Relaxed surfaces of VTaC2 (I41/amd)

Miller indices refer to the conventional cell with roughly a = 4.3 Å, c = 8.7 Å. A slab's termination, or an adsorbate's site, needn't be the most stable one. Unless it was free, the lattice is the bulk crystal's, which may come from another functional.

A (001) slab (24 C, 12 Ta and 12 V atoms), relaxed in r2SCAN:
48
Lattice="6.1612 0 0 0 6.1636 0 0 0 25.7333" pbc="T T F"
C 1.545 1.542 7.425
C 4.628 1.544 7.427
C 1.548 4.626 7.427
C 4.626 4.624 7.425
Ta 3.087 0.004 7.56
Ta 0.006 3.085 7.56
V 0.007 0.006 7.651
V 3.088 3.088 7.651
C 0.007 0.005 9.592
C 3.087 0.003 9.608
C 0.007 3.084 9.608
C 3.087 3.086 9.592
V 1.546 1.546 9.665
Ta 4.627 1.543 9.663
Ta 1.546 4.625 9.663
V 4.626 4.628 9.665
V 3.095 0.005 11.744
V 0.014 3.087 11.744
Ta 0.007 0.004 11.773
C 1.546 1.545 11.77
C 4.631 1.549 11.838
Ta 3.087 3.086 11.773
C 1.55 4.631 11.838
C 4.627 4.627 11.77
C 0.001 3.074 13.896
C 3.081 6.156 13.896
Ta 1.544 1.537 13.96
V 4.617 1.536 13.989
C 3.085 3.077 13.963
V 1.537 4.618 13.989
Ta 4.625 4.618 13.96
C 0.004 6.159 13.963
C 1.544 1.536 16.142
C 4.624 1.538 16.125
Ta 0.004 3.08 16.07
V 3.086 3.077 16.068
C 1.544 4.62 16.125
C 4.625 4.618 16.142
V 0.005 6.158 16.068
Ta 3.085 6.162 16.07
V 1.543 1.534 18.082
V 4.624 4.616 18.082
Ta 4.625 1.537 18.173
Ta 1.545 4.619 18.173
C 0.003 3.079 18.307
C 3.086 3.081 18.309
C 0.006 6.162 18.309
C 3.084 6.16 18.307

A (100) slab (40 C, 20 Ta and 20 V atoms), relaxed in r2SCAN:
80
Lattice="8.6257 0 0 0.0023 8.7149 0 0 0 23.6194" pbc="T T F"
C 8.583 0 7.407
C 2.194 2.177 7.403
C 6.424 2.174 7.438
C 4.363 4.352 7.444
C 8.585 4.357 7.407
C 2.195 6.534 7.403
C 6.425 6.531 7.438
C 4.364 8.71 7.444
Ta 8.601 2.179 7.559
Ta 2.184 4.354 7.557
Ta 8.602 6.536 7.559
Ta 2.185 8.712 7.557
V 6.449 0.001 7.655
V 4.342 2.181 7.652
V 6.45 4.358 7.655
V 4.343 6.539 7.652
C 6.493 0 9.649
V 8.591 0.011 9.637
C 0.031 2.185 9.604
V 2.19 2.168 9.639
C 2.126 4.351 9.601
C 6.494 4.357 9.649
V 8.592 4.368 9.637
C 0.032 6.543 9.604
V 2.191 6.525 9.639
C 2.127 8.709 9.601
Ta 4.322 0.004 9.683
C 4.285 2.182 9.661
Ta 6.456 2.177 9.675
Ta 4.323 4.362 9.683
C 4.286 6.539 9.661
Ta 6.457 6.534 9.675
C 4.326 0.005 11.812
C 8.602 0.005 11.812
Ta 0.015 2.186 11.808
C 2.177 2.179 11.808
V 4.268 2.19 11.815
C 6.453 2.178 11.808
Ta 2.14 4.355 11.811
C 4.327 4.363 11.812
V 6.512 4.351 11.804
C 8.603 4.363 11.812
Ta 0.016 6.543 11.808
C 2.178 6.536 11.808
V 4.27 6.548 11.815
C 6.455 6.536 11.808
Ta 2.141 8.713 11.811
V 6.513 8.709 11.804
Ta 4.323 0.007 13.944
Ta 6.458 2.179 13.936
Ta 4.324 4.364 13.944
Ta 6.459 6.537 13.936
C 6.494 0.002 13.958
V 8.589 0.016 13.98
C 0.028 2.19 14.019
V 2.189 2.173 13.983
C 4.287 2.184 13.971
C 2.123 4.356 14.016
C 6.495 4.359 13.958
V 8.591 4.373 13.98
C 0.03 6.547 14.019
V 2.19 6.531 13.983
C 4.288 6.541 13.971
C 2.125 8.714 14.016
V 6.437 0.003 15.968
V 4.331 2.183 15.965
V 6.438 4.36 15.968
V 4.332 6.541 15.965
Ta 2.179 0.005 16.061
Ta 8.597 2.187 16.062
Ta 2.18 4.363 16.061
Ta 8.598 6.544 16.062
C 4.355 0.01 16.181
C 8.585 0.007 16.216
C 2.196 2.184 16.212
C 6.417 2.189 16.175
C 4.356 4.367 16.181
C 8.586 4.365 16.216
C 2.197 6.541 16.212
C 6.418 6.546 16.175
